Relaxed structures from a DFT study of PCl3 adsorbed on bare Rh(111)

They can include metastable forms and reference structures, such as a clean host or a free molecule. Learned potentials proposed many of the starting structures, and made any amorphous part.

A slab (Cl3PRh64), relaxed in r2SCAN+rVV10 with the first 32 atoms held:
68
Lattice="10.7142 0 0 -5.3571 9.2788 0 0 0 27" pbc="T T F"
Rh 0 1.546 5
Rh 2.679 1.546 5
Rh 5.357 1.546 5
Rh 8.036 1.546 5
Rh -1.339 3.866 5
Rh 1.339 3.866 5
Rh 4.018 3.866 5
Rh 6.696 3.866 5
Rh -2.679 6.186 5
Rh 0 6.186 5
Rh 2.679 6.186 5
Rh 5.357 6.186 5
Rh -4.018 8.506 5
Rh -1.339 8.506 5
Rh 1.339 8.506 5
Rh 4.018 8.506 5
Rh 1.339 0.773 7.187
Rh 4.018 0.773 7.187
Rh 6.696 0.773 7.187
Rh 9.375 0.773 7.187
Rh 0 3.093 7.187
Rh 2.679 3.093 7.187
Rh 5.357 3.093 7.187
Rh 8.036 3.093 7.187
Rh -1.339 5.413 7.187
Rh 1.339 5.413 7.187
Rh 4.018 5.413 7.187
Rh 6.696 5.413 7.187
Rh -2.679 7.732 7.187
Rh 0 7.732 7.187
Rh 2.679 7.732 7.187
Rh 5.357 7.732 7.187
Rh -0.004 0.01 9.348
Rh 2.668 0.007 9.336
Rh 5.352 0.003 9.334
Rh 8.037 0.004 9.337
Rh -1.34 2.319 9.346
Rh 1.328 2.32 9.346
Rh 4.006 2.32 9.34
Rh 6.699 2.321 9.333
Rh -2.677 4.637 9.338
Rh -0.005 4.636 9.338
Rh 2.67 4.637 9.334
Rh 5.353 4.642 9.332
Rh -1.344 6.962 9.335
Rh 1.334 6.962 9.334
Rh 4.015 6.97 9.34
Rh 6.689 6.968 9.335
Rh 5.352 1.55 11.487
Rh 2.693 1.552 11.502
Rh 7.999 1.553 11.488
Rh -1.36 3.891 11.504
Rh 1.345 3.891 11.486
Rh 4.014 3.874 11.487
Rh 6.682 3.874 11.488
Rh -2.687 6.194 11.488
Rh -0.008 6.196 11.488
Rh 2.669 6.189 11.487
Rh 5.35 6.185 11.488
Rh -4.013 8.487 11.488
Rh -1.343 8.508 11.488
Rh 1.326 8.507 11.488
Rh 4.001 8.494 11.501
Rh -0.007 1.55 11.624
P -0.026 1.567 13.737
Cl 1.783 1.605 14.716
Cl -0.972 3.139 14.677
Cl 4.436 9.262 14.702

A slab (Cl3PRh64), relaxed in r2SCAN+rVV10 with the first 32 atoms held:
68
Lattice="10.7142 0 0 -5.3571 9.2788 0 0 0 27" pbc="T T F"
Rh 0 1.546 5
Rh 2.679 1.546 5
Rh 5.357 1.546 5
Rh 8.036 1.546 5
Rh -1.339 3.866 5
Rh 1.339 3.866 5
Rh 4.018 3.866 5
Rh 6.696 3.866 5
Rh -2.679 6.186 5
Rh 0 6.186 5
Rh 2.679 6.186 5
Rh 5.357 6.186 5
Rh -4.018 8.506 5
Rh -1.339 8.506 5
Rh 1.339 8.506 5
Rh 4.018 8.506 5
Rh 1.339 0.773 7.187
Rh 4.018 0.773 7.187
Rh 6.696 0.773 7.187
Rh 9.375 0.773 7.187
Rh 0 3.093 7.187
Rh 2.679 3.093 7.187
Rh 5.357 3.093 7.187
Rh 8.036 3.093 7.187
Rh -1.339 5.413 7.187
Rh 1.339 5.413 7.187
Rh 4.018 5.413 7.187
Rh 6.696 5.413 7.187
Rh -2.679 7.732 7.187
Rh 0 7.732 7.187
Rh 2.679 7.732 7.187
Rh 5.357 7.732 7.187
Rh 2.672 0.003 9.321
Rh 5.365 0.019 9.346
Rh 8.046 0.014 9.342
Rh -1.345 2.33 9.338
Rh 1.332 2.326 9.32
Rh 4.017 2.332 9.321
Rh 6.702 2.329 9.338
Rh -0.006 4.637 9.338
Rh -1.333 6.949 9.322
Rh 1.338 6.95 9.341
Rh 6.685 6.942 9.337
Rh 4.019 6.962 9.315
Rh 10.703 0.017 9.372
Rh 2.676 4.637 9.394
Rh 5.363 4.649 9.353
Rh 8.038 4.614 9.398
Rh 0.01 1.51 11.516
Rh 2.677 1.512 11.466
Rh 5.343 1.499 11.513
Rh 8.029 1.522 11.48
Rh 1.364 3.884 11.514
Rh 3.97 3.862 11.502
Rh 0.008 6.233 11.48
Rh 2.652 6.205 11.526
Rh 5.333 6.236 11.521
Rh -2.68 6.301 11.541
Rh -3.997 8.525 11.472
Rh -1.338 8.511 11.476
Rh 1.31 8.524 11.47
Rh 4 8.53 11.529
Rh -1.331 3.875 11.667
Rh 6.677 3.871 11.652
P -2.691 4.851 13.177
Cl 0.222 2.971 13.414
Cl 5.107 2.957 13.405
Cl 3.992 6.969 13.41

A slab (Cl3PRh64), relaxed in rev-vdW-DF2 with the first 32 atoms held:
68
Lattice="10.7806 0 0 -5.3903 9.3363 0 0 0 27.1674" pbc="T T F"
Rh 0 1.556 5.031
Rh 2.696 1.556 5.031
Rh 5.39 1.556 5.031
Rh 8.086 1.556 5.031
Rh -1.347 3.89 5.031
Rh 1.347 3.89 5.031
Rh 4.043 3.89 5.031
Rh 6.737 3.89 5.031
Rh -2.696 6.224 5.031
Rh 0 6.224 5.031
Rh 2.696 6.224 5.031
Rh 5.39 6.224 5.031
Rh -4.043 8.559 5.031
Rh -1.347 8.559 5.031
Rh 1.347 8.559 5.031
Rh 4.043 8.559 5.031
Rh 1.347 0.778 7.232
Rh 4.043 0.778 7.232
Rh 6.737 0.778 7.232
Rh 9.433 0.778 7.232
Rh 0 3.112 7.232
Rh 2.696 3.112 7.232
Rh 5.39 3.112 7.232
Rh 8.086 3.112 7.232
Rh -1.347 5.447 7.232
Rh 1.347 5.447 7.232
Rh 4.043 5.447 7.232
Rh 6.738 5.447 7.232
Rh -2.696 7.78 7.232
Rh 0 7.78 7.232
Rh 2.696 7.78 7.232
Rh 5.39 7.78 7.232
Rh 2.686 0.001 9.396
Rh 5.394 0 9.411
Rh 8.079 0.004 9.41
Rh 1.338 2.333 9.394
Rh 4.039 2.334 9.39
Rh 6.736 2.332 9.39
Rh 9.427 2.332 9.392
Rh -0.005 4.674 9.393
Rh 2.691 4.679 9.392
Rh 5.383 4.676 9.395
Rh 8.08 4.673 9.393
Rh -1.351 7.006 9.393
Rh 1.346 7.018 9.415
Rh 4.034 7.014 9.405
Rh 6.727 7.008 9.395
Rh 5.376 9.334 9.411
Rh 0.003 1.578 11.559
Rh 2.686 1.564 11.559
Rh 5.37 1.577 11.556
Rh 8.07 1.595 11.553
Rh -1.356 3.898 11.559
Rh 1.34 3.893 11.558
Rh 4.034 3.89 11.557
Rh 6.732 3.894 11.557
Rh -2.704 6.226 11.561
Rh -0.02 6.212 11.555
Rh 2.687 6.192 11.554
Rh 5.397 6.206 11.562
Rh -4.031 8.563 11.562
Rh -1.371 8.561 11.557
Rh 1.308 8.557 11.639
Rh 4.053 8.56 11.697
P 3.703 8.57 13.8
Cl 1.52 8.587 14.102
Cl 9.599 0.815 15.033
Cl 4.183 6.984 15.037

A slab (Cl3PRh64), relaxed in vdW-DF2 with the first 32 atoms held:
68
Lattice="11.1738 0 0 -5.5869 9.6768 0 0 0 28.1583" pbc="T T F"
Rh 0 1.612 5.215
Rh 2.794 1.612 5.215
Rh 5.587 1.612 5.215
Rh 8.381 1.612 5.215
Rh -1.396 4.032 5.215
Rh 1.396 4.032 5.215
Rh 4.19 4.032 5.215
Rh 6.983 4.032 5.215
Rh -2.794 6.451 5.215
Rh 0 6.451 5.215
Rh 2.794 6.451 5.215
Rh 5.587 6.451 5.215
Rh -4.19 8.871 5.215
Rh -1.396 8.871 5.215
Rh 1.396 8.871 5.215
Rh 4.19 8.871 5.215
Rh 1.396 0.806 7.495
Rh 4.19 0.806 7.495
Rh 6.983 0.806 7.495
Rh 9.777 0.806 7.495
Rh 0 3.226 7.495
Rh 2.794 3.226 7.495
Rh 5.587 3.226 7.495
Rh 8.381 3.226 7.495
Rh -1.396 5.645 7.495
Rh 1.396 5.645 7.495
Rh 4.19 5.645 7.495
Rh 6.983 5.645 7.495
Rh -2.794 8.064 7.495
Rh 0 8.064 7.495
Rh 2.794 8.064 7.495
Rh 5.587 8.064 7.495
Rh 2.784 0 9.734
Rh 1.387 2.416 9.73
Rh 4.188 2.417 9.727
Rh 6.982 2.415 9.726
Rh 9.772 2.414 9.729
Rh -0.004 4.845 9.73
Rh 5.58 4.847 9.732
Rh 8.375 4.843 9.731
Rh 2.79 4.85 9.728
Rh -1.399 7.262 9.73
Rh 4.182 7.274 9.749
Rh 6.972 7.263 9.732
Rh 8.377 0.001 9.755
Rh 1.397 7.277 9.755
Rh 0.01 9.674 9.756
Rh 5.566 9.67 9.76
Rh 0.007 1.641 11.974
Rh 2.785 1.621 11.977
Rh 5.565 1.636 11.974
Rh 8.366 1.66 11.962
Rh -1.405 4.041 11.979
Rh 1.391 4.033 11.977
Rh 4.183 4.031 11.975
Rh 6.978 4.036 11.976
Rh -0.021 6.434 11.973
Rh 2.783 6.41 11.963
Rh 5.598 6.428 11.978
Rh -2.801 6.451 11.979
Rh -4.173 8.874 11.982
Rh -1.424 8.873 11.977
Rh 1.349 8.867 12.071
Rh 4.208 8.875 12.186
P 3.896 8.878 14.345
Cl 1.591 8.867 14.655
Cl 9.983 0.829 15.605
Cl 4.41 7.258 15.609

A slab (Cl3PRh64), relaxed in rev-vdW-DF2 with the first 32 atoms held:
68
Lattice="10.7806 0 0 -5.3903 9.3363 0 0 0 27.1674" pbc="T T F"
Rh 0 1.556 5.031
Rh 2.696 1.556 5.031
Rh 5.39 1.556 5.031
Rh 8.086 1.556 5.031
Rh -1.347 3.89 5.031
Rh 1.347 3.89 5.031
Rh 4.043 3.89 5.031
Rh 6.737 3.89 5.031
Rh -2.696 6.224 5.031
Rh 0 6.224 5.031
Rh 2.696 6.224 5.031
Rh 5.39 6.224 5.031
Rh -4.043 8.559 5.031
Rh -1.347 8.559 5.031
Rh 1.347 8.559 5.031
Rh 4.043 8.559 5.031
Rh 1.347 0.778 7.232
Rh 4.043 0.778 7.232
Rh 6.737 0.778 7.232
Rh 9.433 0.778 7.232
Rh 0 3.112 7.232
Rh 2.696 3.112 7.232
Rh 5.39 3.112 7.232
Rh 8.086 3.112 7.232
Rh -1.347 5.447 7.232
Rh 1.347 5.447 7.232
Rh 4.043 5.447 7.232
Rh 6.738 5.447 7.232
Rh -2.696 7.78 7.232
Rh 0 7.78 7.232
Rh 2.696 7.78 7.232
Rh 5.39 7.78 7.232
Rh 5.383 0.009 9.402
Rh 8.089 0.011 9.397
Rh 1.348 2.344 9.399
Rh 4.052 2.348 9.425
Rh 6.736 2.343 9.381
Rh 9.423 2.341 9.416
Rh -0.009 4.67 9.374
Rh 2.696 4.662 9.393
Rh 5.401 4.676 9.419
Rh 8.073 4.665 9.412
Rh -1.344 7.007 9.4
Rh 1.355 6.994 9.424
Rh 4.047 7.003 9.396
Rh 6.724 6.992 9.411
Rh -2.695 9.331 9.392
Rh 5.386 9.332 9.38
Rh 0.006 1.536 11.546
Rh 1.344 8.55 11.541
Rh 4.021 8.601 11.546
Rh 5.377 1.545 11.6
Rh 8.095 1.547 11.606
Rh 2.692 1.554 11.555
Rh -1.34 3.897 11.588
Rh 1.329 3.865 11.588
Rh 4.009 3.86 11.578
Rh 6.75 3.873 11.585
Rh -2.647 6.219 11.601
Rh -0.004 6.249 11.596
Rh 2.674 6.263 11.573
Rh -4.04 8.646 11.622
Rh -1.335 8.582 11.557
Rh 5.397 6.251 11.724
P -3.867 7.119 13.235
Cl 6.735 2.314 13.481
Cl 0.008 4.671 13.481
Cl 3.851 5.35 13.471

A slab (Cl3PRh64), relaxed in vdW-DF2 with the first 32 atoms held:
68
Lattice="11.1738 0 0 -5.5869 9.6768 0 0 0 28.1583" pbc="T T F"
Rh 0 1.612 5.215
Rh 2.794 1.612 5.215
Rh 5.587 1.612 5.215
Rh 8.381 1.612 5.215
Rh -1.396 4.032 5.215
Rh 1.396 4.032 5.215
Rh 4.19 4.032 5.215
Rh 6.983 4.032 5.215
Rh -2.794 6.451 5.215
Rh 0 6.451 5.215
Rh 2.794 6.451 5.215
Rh 5.587 6.451 5.215
Rh -4.19 8.871 5.215
Rh -1.396 8.871 5.215
Rh 1.396 8.871 5.215
Rh 4.19 8.871 5.215
Rh 1.396 0.806 7.495
Rh 4.19 0.806 7.495
Rh 6.983 0.806 7.495
Rh 9.777 0.806 7.495
Rh 0 3.226 7.495
Rh 2.794 3.226 7.495
Rh 5.587 3.226 7.495
Rh 8.381 3.226 7.495
Rh -1.396 5.645 7.495
Rh 1.396 5.645 7.495
Rh 4.19 5.645 7.495
Rh 6.983 5.645 7.495
Rh -2.794 8.064 7.495
Rh 0 8.064 7.495
Rh 2.794 8.064 7.495
Rh 5.587 8.064 7.495
Rh 5.581 0.014 9.74
Rh 8.386 0.014 9.735
Rh 1.397 2.431 9.739
Rh 6.982 2.43 9.716
Rh -0.011 4.84 9.709
Rh 2.795 4.831 9.732
Rh -1.391 7.263 9.739
Rh 4.196 7.258 9.734
Rh -2.793 9.669 9.728
Rh 5.585 9.671 9.716
Rh 4.203 2.439 9.776
Rh 9.763 2.429 9.762
Rh 5.601 4.848 9.762
Rh 8.365 4.836 9.758
Rh 1.409 7.245 9.774
Rh 6.967 7.245 9.752
Rh 0.006 1.587 11.964
Rh 2.788 1.607 11.977
Rh 5.566 1.604 12.023
Rh 8.394 1.602 12.03
Rh -1.393 4.042 12.006
Rh 1.371 3.999 12
Rh 4.147 3.997 12.001
Rh 6.994 4.014 11.996
Rh -2.736 6.45 12.043
Rh -0.007 6.484 12.02
Rh 2.77 6.497 11.996
Rh -1.373 8.901 11.968
Rh 1.396 8.863 11.957
Rh 4.165 8.918 11.958
Rh -4.182 8.972 12.065
Rh 5.6 6.487 12.153
P -4.033 7.369 13.667
Cl 6.989 2.379 14.015
Cl 0 4.817 14.013
Cl 3.92 5.508 14.007
